Relaxed point defects in Zr2Bi2S7 (R-3m)

Each is one defect in a periodic cell, named by the atoms that it adds and removes. Nearby atoms may have rearranged, and its site needn't be the most stable one. Unless it was free, the lattice is the bulk crystal's, which may come from another functional.

One S vacancy (Bi14S48Zr14), relaxed in r2SCAN+rVV10:
76
Lattice="7.6156 6.5953 0 -9.5195 3.2977 0 3.8078 4.3969 21.3728" pbc="T T T"
Bi -3.812 2.181 1.885
Bi -0.012 2.212 1.887
Bi -1.9 5.495 1.915
Bi 1.904 5.499 1.915
Bi 5.73 5.502 1.886
Bi -0.002 8.792 1.916
Bi -5.712 5.496 1.966
S 5.712 7.695 3.425
S -7.622 4.401 3.462
S -3.807 4.388 3.461
S -0.015 4.403 3.454
S 3.816 4.402 3.461
S -1.891 7.705 3.454
S 1.908 7.678 3.453
S -1.903 3.298 6.413
S 1.905 3.298 6.415
S -3.807 6.595 6.415
S 0.001 6.595 6.415
S 3.808 6.596 6.413
S -1.903 9.893 6.413
S 1.904 9.894 6.415
Zr 0 2.199 7.792
Zr -5.711 5.496 7.797
Zr -1.904 5.497 7.794
Zr 1.904 5.495 7.794
Zr 5.713 5.496 7.792
Zr 0.002 8.794 7.794
Zr 3.809 8.793 7.793
S -3.807 4.396 9.174
S 0.001 4.397 9.174
S 3.809 4.398 9.174
S -1.904 7.695 9.173
S 1.905 7.695 9.173
S 5.713 7.695 9.172
S 0 10.992 9.174
S 1.906 3.294 12.18
S -3.807 6.593 12.185
S -0.004 6.595 12.18
S 3.81 6.599 12.18
S -1.904 9.893 12.174
S 1.906 9.895 12.185
S 5.71 9.894 12.185
Zr -1.902 5.495 13.566
Zr 1.904 5.496 13.557
Zr -3.807 8.794 13.556
Zr -0.001 8.794 13.556
Zr 3.807 8.794 13.566
Zr 7.616 8.793 13.556
Zr 1.904 12.093 13.566
S 0.002 4.397 14.937
S 3.807 4.399 14.937
S -1.903 7.703 14.944
S 1.903 7.693 14.937
S 5.719 7.69 14.944
S -0.008 10.988 14.944
S 3.808 10.992 14.943
S -3.754 6.639 17.866
S -0.019 6.633 17.878
S 3.849 6.595 17.876
S 5.724 9.825 17.867
S 1.838 9.917 17.867
S 9.498 9.857 17.877
Bi 1.904 5.496 19.382
Bi 7.615 8.649 19.42
Bi 3.766 8.797 19.37
Bi -3.682 8.866 19.418
Bi -0.125 8.866 19.422
Bi 1.928 12.127 19.37
Bi 5.73 12.053 19.37
S 3.825 4.423 21.332
S -1.905 7.686 21.324
S 1.875 7.695 21.334
S 5.704 7.699 21.325
S 0.008 10.997 21.325
S 7.63 10.966 21.332
S 3.808 10.992 21.371
